Relaxed surfaces of Sb2Ge2O9 (C2/c)

Miller indices refer to the conventional cell with roughly a = 23.2 Å, b = 4.6 Å, c = 5.3 Å, beta = 107.3°. A slab's termination, or an adsorbate's site, needn't be the most stable one. Unless it was free, the lattice is the bulk crystal's, which may come from another functional.

A (110) slab (12 Ge, 54 O and 12 Sb atoms), relaxed in r2SCAN:
78
Lattice="5.36 0 0 -1.6689 11.1495 0 0 0 28.28" pbc="T T F"
O 0.768 8.254 7.016
O -0.3 11.095 7.493
O 1.025 5.085 7.797
O 0.22 2.592 7.991
Ge 0.887 6.764 8.037
Sb -0.476 9.3 8.174
O -0.705 7.241 8.677
O 3.08 9.508 8.721
Sb 1.493 1.44 8.824
O 3.858 4.74 8.796
Ge 0.142 4.076 9.098
O 3.278 0.948 9.216
O 2.15 7.065 9.277
O 0.532 9.457 9.739
Ge 3.76 6.113 9.947
O 1.564 3.177 9.994
O 0.518 0.555 10.164
Sb 2.202 8.79 10.368
O 0.072 5.465 10.549
O 4.208 2.98 10.749
Sb 4.218 1.036 10.972
O 3.771 7.761 11.022
O 2.663 5.296 11.239
O 2.364 10.335 11.462
Ge 2.645 3.461 11.592
O 1.098 7.654 11.706
O 2.554 1.581 11.988
Ge 1.051 5.761 12.148
O -0.333 10.099 12.173
O 1.107 3.941 12.585
O -0.069 1.465 12.723
Sb -0.547 8.274 12.733
O -0.508 6.245 13.061
O 3.757 3.79 13.239
Sb 1.556 0.439 13.371
O 3.108 8.613 13.478
O 2.169 6.1 13.745
Ge -0.025 2.986 13.883
O 1.587 10.973 13.927
Ge 3.716 5.259 14.397
O 0.436 8.421 14.353
O 1.523 2.145 14.535
O -1.086 10.781 14.802
Sb 2.135 7.806 14.909
O -0.066 4.455 15.041
O 4.199 1.999 15.219
Sb 2.569 11.12 15.547
O 3.76 6.78 15.557
O 2.584 4.303 15.695
Ge 2.64 2.483 16.132
O 2.355 9.295 16.107
O 1.137 6.664 16.292
O 2.593 0.59 16.574
Ge 1.046 4.784 16.688
O -0.341 9.059 16.818
O 1.028 2.948 17.041
O 5.28 0.484 17.258
Sb -0.526 7.208 17.308
O -0.517 5.265 17.531
O 3.619 2.78 17.731
Sb -0.18 10.604 17.912
O 3.173 7.689 18.116
Ge -0.069 2.132 18.333
O 2.127 5.068 18.286
O 1.491 9.937 18.541
O 1.541 1.18 19.003
O 0.413 7.296 19.064
Ge 3.55 4.169 19.182
O -0.166 3.505 19.484
Sb 2.198 6.804 19.456
O 4.396 1.003 19.603
O -1.058 9.886 19.559
Sb 2.498 10.094 20.106
Ge 2.804 1.481 20.243
O 3.471 5.653 20.289
O 2.666 3.16 20.483
O 2.323 8.299 20.787
O 1.254 11.141 21.264

A (010) slab (20 Ge, 90 O and 20 Sb atoms), relaxed in r2SCAN:
130
Lattice="5.36 0 0 2.0223 21.8095 0 0 0 27.5353" pbc="T T F"
O 1.34 0 6.982
O 0.275 2.915 7.088
O 4.428 18.895 7.088
Sb 1.515 1.671 8.017
Sb 3.187 20.138 8.017
Ge 5.52 4.186 8.401
Ge 4.543 17.623 8.401
O 3.313 1.313 8.491
O 5.386 5.87 8.524
O 4.677 15.94 8.524
O 6.75 20.496 8.491
O 1.736 3.547 8.936
O 2.966 18.263 8.936
O 0.837 8.257 9.257
O 5.031 10.905 9.299
O 3.866 13.552 9.257
O 0.487 1.127 9.478
O 4.245 3.608 9.53
O 5.817 18.202 9.53
O 4.215 20.682 9.478
O 2.538 5.973 9.569
O 2.165 15.836 9.569
Ge 0.914 6.606 10.031
Ge 3.788 15.204 10.031
Sb 4.2 1.721 10.251
Sb 4.923 9.235 10.303
Sb 5.14 12.574 10.303
Sb 5.862 20.088 10.251
Ge 2.634 4.416 10.428
Ge 2.068 17.394 10.428
O 3.124 9.589 10.788
O 1.579 12.22 10.788
O 4.02 0 11.04
O 2.615 2.552 11.1
O 0.963 4.898 11.13
O 4.827 7.255 11.067
O 5.235 14.554 11.067
O 3.74 16.911 11.13
O 2.087 19.257 11.1
O 1.34 0 11.759
O 5.292 2.52 11.79
O 3.725 4.922 11.847
O 5.87 9.757 11.836
O 4.192 12.052 11.836
O 6.337 16.887 11.847
O 4.77 19.29 11.79
O 2.188 7.308 11.864
O 2.514 14.501 11.864
Sb 2.206 9.185 12.496
Sb 2.497 12.624 12.496
Ge 5.345 4.311 12.63
Ge 3.763 6.683 12.578
Ge 6.3 15.126 12.578
Ge 4.717 17.499 12.63
Sb 1.565 1.69 12.661
Sb 3.137 20.12 12.661
O 3.264 1.19 13.322
O 2.351 10.905 13.335
O 6.798 20.62 13.322
O 1.529 3.594 13.42
O 5.28 5.97 13.434
O 3.853 8.414 13.388
O 6.209 13.396 13.388
O 4.782 15.84 13.434
O 3.174 18.215 13.42
O 4.209 3.594 14.115
O 2.6 5.97 14.101
O 1.173 8.414 14.148
O 3.529 13.396 14.148
O 2.102 15.84 14.101
O 5.854 18.215 14.115
O 0.584 1.19 14.214
O 5.031 10.905 14.201
O 4.118 20.62 14.214
Sb 4.245 1.69 14.874
Ge 2.665 4.311 14.906
Ge 2.037 17.499 14.906
Sb 5.817 20.12 14.874
Ge 1.083 6.683 14.957
Sb 4.886 9.185 15.039
Sb 5.177 12.624 15.039
Ge 3.62 15.126 14.957
O 2.612 2.52 15.746
O 1.045 4.922 15.689
O 4.868 7.308 15.671
O 3.19 9.757 15.7
O 1.512 12.052 15.7
O 5.194 14.501 15.671
O 3.657 16.887 15.689
O 2.09 19.29 15.746
O 4.02 0 15.776
O 5.295 2.552 16.435
O 3.643 4.898 16.405
O 6.42 16.911 16.405
O 4.767 19.257 16.435
O 1.34 0 16.496
O 2.147 7.255 16.468
O 2.555 14.554 16.468
O 5.804 9.589 16.747
O 4.259 12.22 16.747
Ge 5.314 4.416 17.107
Ge 4.748 17.394 17.107
Sb 2.243 9.235 17.233
Sb 2.46 12.574 17.233
Sb 1.52 1.721 17.284
Sb 3.182 20.088 17.284
Ge 3.594 6.606 17.504
Ge 6.468 15.204 17.504
O 1.565 3.608 18.005
O 5.218 5.973 17.967
O 4.845 15.836 17.967
O 3.137 18.202 18.005
O 3.167 1.127 18.057
O 6.895 20.682 18.057
O 2.351 10.905 18.236
O 3.517 8.257 18.278
O 6.546 13.552 18.278
O 4.416 3.547 18.599
O 5.646 18.263 18.599
O 0.633 1.313 19.044
O 2.706 5.87 19.011
O 1.997 15.94 19.011
O 4.07 20.496 19.044
Ge 2.84 4.186 19.134
Ge 1.863 17.623 19.134
Sb 4.195 1.671 19.519
Sb 5.867 20.138 19.519
O 2.955 2.915 20.447
O 7.108 18.895 20.447
O 4.02 0 20.554

A (31-1) slab (16 Ge, 72 O and 16 Sb atoms), relaxed in r2SCAN:
104
Lattice="7.0937 0 0 0.2608 11.2707 0 0 0 28.6234" pbc="T T F"
O 3.311 7.57 7.121
O 5.462 5.489 7.534
O 6.855 7.813 7.829
O 6.695 3.117 8.072
Sb 4.938 7.207 8.248
O 0.686 0.661 8.43
Sb 1.622 7.432 8.442
O 1.975 9.33 8.434
O 1.059 5.319 8.566
Ge 6.302 4.644 8.862
O 3.243 6.278 9.136
O 4.246 3.766 9.202
O 4.563 8.951 9.174
O 2.076 2.803 9.263
Ge 2.599 4.602 9.292
Ge 0.24 2.106 9.375
O 3.218 0.302 9.459
O 5.4 1.258 9.587
Ge 3.756 2.1 9.704
Sb 1.579 10.665 9.722
Sb 5.181 10.589 9.918
O 5.721 6.194 9.952
O 6.921 9.943 10.077
O 1.129 7.399 10.346
O 6.776 3.597 10.482
O 0.822 1.053 10.911
O 2.371 4.777 11.097
O 2.512 9.817 11.184
O 3.617 2.281 11.519
O 3.628 7.203 11.584
Sb 5.369 6.549 11.918
Sb 1.847 6.606 11.924
O 6.051 8.371 11.929
O 5.033 10.992 11.858
O 4.867 4.535 12.156
O 7.155 5.632 12.23
Ge 6.592 3.785 12.345
Ge 3.053 3.821 12.534
O 6.068 1.99 12.632
O 1.236 3.045 12.676
Ge 0.73 1.249 12.766
Ge 4.28 1.241 12.952
O 0.446 10.684 12.967
O 2.454 0.504 13.082
O 1.442 8.034 13.139
Sb 2.257 9.775 13.109
Sb 5.756 9.691 13.307
O 2.538 5.355 13.461
O 3.957 9.138 13.605
O 5.11 6.608 13.839
O 3.713 2.748 13.897
O 4.94 0.168 14.294
O 6.44 4.003 14.329
O 0.573 1.424 14.727
O 6.531 8.834 14.784
O 0.59 6.304 15.019
O 2.009 10.087 15.162
Sb 5.885 5.751 15.317
O 1.833 3.668 15.542
Sb 2.29 5.667 15.514
O 3.105 7.408 15.485
Ge 7.1 2.93 15.672
O 4.102 4.758 15.656
O 3.051 1.127 15.947
Ge 3.557 2.922 15.858
O 5.313 2.182 15.992
Ge 1.234 0.35 16.09
Ge 4.788 0.386 16.278
O 4.486 9.81 16.394
O 6.774 10.907 16.467
O 5.59 7.071 16.694
Sb 2.7 8.836 16.699
Sb 6.272 8.893 16.706
O 6.608 4.45 16.765
O 0.919 8.239 17.04
O 0.669 1.891 17.105
O 2.035 5.626 17.439
O 2.176 10.665 17.526
O 3.465 3.119 17.712
O 4.604 0.574 18.142
O 3.418 8.043 18.277
O 4.72 5.499 18.546
Sb 6.46 4.853 18.705
O 5.92 9.248 18.671
Ge 0.53 2.072 18.919
Sb 2.968 4.777 18.902
O 5.98 2.913 19.036
Ge 4.047 2.066 19.248
O 1.069 3.87 19.165
Ge 1.948 10.841 19.331
O 0.04 0.405 19.422
O 2.211 1.368 19.36
O 7.078 6.491 19.449
O 1.305 9.164 19.487
Ge 5.339 10.798 19.762
O 3.488 10.123 20.058
O 3.6 3.51 20.193
O 2.572 6.112 20.189
Sb 2.925 8.01 20.182
Sb 6.703 8.235 20.376
O 4.685 1.054 20.551
O 4.786 7.629 20.794
O 6.179 9.953 21.09
O 1.236 7.872 21.502

A (100) slab (4 Ge, 18 O and 4 Sb atoms), relaxed in r2SCAN with the first 10 atoms held:
26
Lattice="4.6466 0 0 0 5.36 0 0 0 24.1314" pbc="T T F"
Ge 3.509 1.038 10.136
Ge 1.138 3.718 10.136
O 0.346 2.151 10.796
O 4.301 4.831 10.796
O 2.684 1.05 11.849
O 1.963 3.73 11.849
Sb 1.124 2.093 12.719
Sb 3.523 4.773 12.719
O 0.435 0.403 13.194
O 4.212 3.083 13.194
O 1.858 1.074 6.901
O 2.789 3.754 6.901
Ge 2.924 2.237 7.755
Ge 1.722 4.917 7.755
O 4.149 1.122 8.387
O 0.498 3.802 8.387
O 2.533 2.563 9.499
O 2.114 5.243 9.499
O 1.986 2.37 14.399
O 2.661 5.05 14.399
O 4.285 1.498 16.024
O 0.361 4.178 16.024
Sb 1.285 2.47 16.178
Sb 3.361 5.15 16.178
O 2.013 0.885 17.06
O 2.634 3.565 17.06
